Relaxed surfaces of AgCa7Cu6O12Cl4 (Amm2)

Miller indices refer to the conventional cell with roughly a = 5.4 Å, b = 5.4 Å, c = 27.8 Å. A slab's termination, or an adsorbate's site, needn't be the most stable one. Unless it was free, the lattice is the bulk crystal's, which may come from another functional.

A (124) slab (5 Ag, 35 Ca, 20 Cl, 30 Cu and 60 O atoms, net moment 1.5 μB), relaxed in r2SCAN+rVV10 with the first 52 atoms held:
150
Lattice="12.0327 0 0 3.6098 14.7207 0 0 0 26.3855" pbc="T T F"
Cl 4.813 1.969 11.121
Ca 13.236 5.531 11.081
Cu 12.033 13.686 11.355
Cu 3.61 10.311 11.461
Cu 7.22 7.007 11.591
Cl 10.83 3.925 11.798
Ca 2.407 0.492 11.884
Ca 9.626 11.855 11.995
O 7.821 13.569 11.95
O 13.838 13.568 11.953
O 3.058 6.647 12.12
O 9.041 6.668 12.059
Ag 13.236 8.449 12.09
O 5.399 10.208 12.111
O 11.385 10.228 12.053
Ca 4.813 4.988 12.166
Cl 8.423 1.568 12.256
Cu 3.61 13.288 12.491
Cu 7.22 9.918 12.598
Cu 10.83 6.615 12.729
Cl 2.407 3.535 12.936
Ca 6.016 0.134 13.033
Ca 13.236 11.361 13.098
O 5.414 13.175 13.087
O 11.432 13.175 13.09
O 6.569 6.264 13.227
Ca 4.813 8.044 13.223
O 3.055 9.825 13.219
O 9.04 9.845 13.161
O 12.618 6.243 13.289
Cl 12.033 1.182 13.396
Ca 8.423 4.744 13.355
Cu 7.22 12.899 13.63
Cu 10.83 9.524 13.735
Cu 2.407 6.221 13.866
Cl 6.016 3.138 14.073
O 9.025 12.781 14.227
O 15.04 12.782 14.225
Ca 13.236 14.426 14.158
O 4.228 5.881 14.333
O 6.572 9.441 14.327
Ca 4.813 11.068 14.269
Ca 12.033 4.201 14.44
O 10.277 5.86 14.395
Ag 8.423 7.663 14.365
O 12.619 9.421 14.385
Cl 3.61 0.781 14.53
Cu 10.83 12.502 14.765
Cu 2.407 9.131 14.873
Cu 6.016 5.828 15.003
Cl 9.626 2.748 15.211
Ca 4.813 14.068 15.307
Cl 5.897 3.065 7.576
O 6.753 8.217 7.64
O 3.244 11.8 7.588
O 12.863 8.391 7.702
Ca 2.233 6.716 7.84
Ag 11.076 9.884 7.773
Cu 10.781 1.544 8.074
Cu 4.913 11.824 8.055
Cl 9.319 3.043 8.234
Cu 8.422 8.24 8.307
Cl 12.142 5.101 8.399
O 11.613 0.043 8.548
O 6.637 11.197 8.52
Ca 3.923 1.545 8.587
Ca 14.332 9.925 8.581
O 5.628 0.047 8.665
O 4.115 7.951 8.686
Ag 5.56 9.426 8.716
O 12.533 11.5 8.667
Ca 10.872 13.085 8.736
O 10.175 7.994 8.786
Ca 5.969 6.399 8.903
Cu 4.893 14.437 9.087
Cu 8.34 10.991 9.183
Cu 12.052 7.804 9.297
Cl 3.599 4.77 9.365
Ca 14.302 12.836 9.405
Ca 7.262 1.48 9.6
O 6.676 14.395 9.642
O 4.297 10.753 9.742
O 10.098 11.117 9.734
O 12.524 14.448 9.698
Cl 1.362 2.253 9.938
Ca 9.73 5.798 9.871
O 7.898 7.274 9.861
O 13.811 7.466 9.894
Cu 8.461 14.042 10.197
Cu 12.015 10.806 10.329
Cu 3.604 7.472 10.486
Cl 7.235 4.298 10.625
Ca 10.865 0.848 10.794
O 13.895 10.749 10.809
Ca 6.031 12.083 10.844
O 4.218 13.863 10.828
O 11.366 7.042 10.925
O 10.203 13.92 10.895
O 5.405 7.042 11.022
Ca 9.634 8.828 11.001
O 7.859 10.564 10.992
Ca 11.96 7.339 15.445
O 4.227 9.035 15.423
Ca 8.447 10.553 15.361
O 6.642 12.374 15.366
O 12.648 12.465 15.425
O 7.778 5.414 15.486
O 1.807 5.496 15.485
O 10.304 9.087 15.544
Ca 3.633 3.979 15.57
Cl 7.044 0.478 15.807
Cu 14.462 12.137 15.912
Cu 6.036 8.755 16.017
Cu 9.552 5.405 16.113
O 7.896 8.463 16.449
O 4.252 12.02 16.403
Ca 8.34 13.537 16.389
O 10.196 12.118 16.471
O 11.296 4.987 16.619
O 5.498 5.126 16.615
Cl 1.194 2.706 16.686
Ca 7.134 3.383 16.736
O 13.87 8.563 16.668
Ag 3.824 6.836 16.793
Ca 12.106 10.265 16.861
Cl 10.965 0.119 16.978
Cu 6.031 11.715 17.088
Cu 13.061 5.145 17.249
Cu 9.596 8.405 17.241
Ca 3.674 9.756 17.553
O 7.864 11.351 17.586
Ca 12.119 13.272 17.599
O 8.806 4.676 17.661
Ca 7.263 6.517 17.683
O 5.535 8.231 17.748
O 11.419 8.224 17.685
O 14.01 11.644 17.658
Ca 10.462 3.177 17.752
Cl 6.049 14.36 17.897
Cu 13.028 7.47 18.073
Cu 9.634 11.469 18.157
Cl 4.54 2.986 18.292
Cu 3.397 4.791 18.469
Ca 3.806 12.774 18.503
O 2.089 6.043 18.565
Cl 8.417 1.572 18.703
O 8.642 8.031 18.745
O 5.191 11.069 18.697
O 11.284 11.562 18.72
Ca 7.006 9.64 18.794

A (215) slab (5 Ag, 35 Ca, 20 Cl, 30 Cu and 60 O atoms, net moment 3 μB), relaxed in r2SCAN+rVV10 with the first 57 atoms held:
150
Lattice="12.0328 0 0 0 15.1568 0 0 0 25.9462" pbc="T T F"
Cl 4.813 9.718 10.96
Cu 8.423 12.727 10.969
O 5.431 4.616 11.146
Ca 1.203 6.3 11.127
O 11.48 4.643 11.206
Ag 9.626 2.843 11.311
O 7.775 1.066 11.407
O 1.789 1.091 11.464
Ca 6.016 14.597 11.472
Ca 2.407 11.24 11.613
O 4.21 12.885 11.557
O 10.227 12.885 11.557
Cu 7.22 4.721 11.81
Cl 10.829 7.81 11.785
Cu 3.61 1.417 11.928
Cl 8.423 10.188 12.067
Cu 0 13.201 12.075
O 2.959 5.107 12.28
O 9.008 5.133 12.341
Ca 4.813 6.632 12.294
Ca 1.203 3.332 12.41
Ca 9.626 0.015 12.534
O 5.43 1.532 12.483
O 11.477 1.556 12.54
Ca 6.016 11.683 12.732
O 1.806 13.362 12.66
O 7.822 13.362 12.661
Cu 10.829 5.198 12.915
Cl 2.407 8.284 12.891
Cu 7.22 1.894 13.032
Cl 0 10.673 13.169
Cu 3.61 13.682 13.178
Ca 8.423 7.255 13.336
O 0.618 5.572 13.354
O 6.667 5.598 13.415
Ag 4.813 3.798 13.52
O 2.962 2.021 13.616
Ca 1.203 0.395 13.68
O 9.009 2.046 13.673
Ca 9.626 12.195 13.821
O 5.414 13.84 13.766
O 11.43 13.84 13.766
Cu 2.407 5.676 14.019
Cl 6.016 8.765 13.994
Cu 10.829 2.372 14.137
Cl 3.61 11.143 14.276
Cu 7.22 14.156 14.284
O 4.195 6.089 14.55
O 10.179 6.062 14.489
Ca 0 7.588 14.503
Ca 8.423 4.288 14.619
Ca 4.813 0.97 14.743
O 0.617 2.487 14.692
O 6.664 2.511 14.749
Ca 1.203 12.638 14.941
O 3.009 14.317 14.869
O 9.026 14.317 14.869
O 3.495 14.684 7.456
Cl 5.951 8.351 7.554
O 11.838 12.222 7.698
Cu 10.784 10.791 7.789
Cu 1.85 14.944 7.981
Ca 10.883 1.43 8.147
O 6.795 3.241 8.14
Ca 2.213 4.621 8.101
O 9.135 14.87 8.133
O 0.762 2.861 8.185
Ca 7.389 13.275 8.246
Cl 9.651 9.069 8.331
O 5.681 11.518 8.31
Ca 3.95 10.048 8.373
Cl 0.049 6.314 8.462
Cu 4.845 15.077 8.531
Cu 8.44 3.329 8.734
Cu 1.322 12.09 8.676
O 10.269 3.515 8.892
Ca 5.94 5.238 8.918
O 4.112 3.711 9.028
Ag 2.604 1.898 9.104
O 0.421 15.133 9.076
O 6.572 0.004 9.227
Ca 10.745 13.581 9.228
Cl 3.526 6.848 9.404
Ca 7.247 10.192 9.395
O 3.051 11.929 9.364
O 8.993 11.935 9.37
Cu 12.015 3.715 9.642
Cu 8.425 0.469 9.682
Cl 1.253 9.397 9.746
Cu 4.881 12.337 9.797
Ca 5.911 2.309 10.053
O 7.836 4.482 10.058
Ca 9.755 5.71 10.105
O 1.728 4.173 10.24
O 4.171 0.609 10.268
O 10.229 0.596 10.287
O 0.568 12.386 10.464
O 6.65 12.426 10.529
Ca 2.424 14.148 10.516
Cl 7.293 7.405 10.609
Ca 10.845 10.674 10.624
Cu 3.597 4.271 10.727
Cu 0.006 0.882 10.815
Cu 6.011 6.205 15.118
Cl 9.654 9.284 15.114
Cu 2.403 2.973 15.166
Ca 3.686 8.273 15.339
Cu 10.855 14.649 15.368
O 7.828 6.609 15.471
Cl 7.156 11.599 15.473
O 1.864 6.493 15.657
O 10.154 3.016 15.753
O 0.638 14.731 15.847
O 4.225 3.02 15.877
O 6.579 14.691 15.948
Ca 4.724 13.244 16.015
Ca 8.461 1.405 16.101
Cu 9.537 6.569 16.197
Cu 6.015 3.321 16.371
Cu 2.412 0.032 16.495
Cl 1.078 9.43 16.584
O 11.281 6.946 16.718
O 5.333 7.152 16.688
Ca 7.221 8.614 16.693
Cl 10.946 12.08 16.663
O 7.841 3.615 16.814
O 1.878 3.801 16.822
Ag 0.501 5.343 16.771
Ca 3.754 5.286 16.819
Ca 0.012 2.253 16.903
O 10.383 0.141 17.04
O 4.251 0.327 17.042
Ca 8.534 13.669 17.13
Cu 9.602 4.048 17.274
Cu 6.033 0.303 17.589
Cl 2.379 12.6 17.57
O 8.821 7.332 17.723
Cu 1.883 7.739 17.665
Cl 4.953 9.964 17.71
Ca 10.477 8.82 17.757
O 5.332 3.999 17.913
O 11.279 4.249 17.899
O 1.614 0.937 17.959
Ca 3.509 2.283 17.96
Ag 7.193 5.602 17.953
Ca 0.197 14.339 17.996
O 7.696 0.3 18.123
Cu 4.304 7.924 18.17
O 3.06 6.663 18.524
Cl 8.53 10.505 18.525
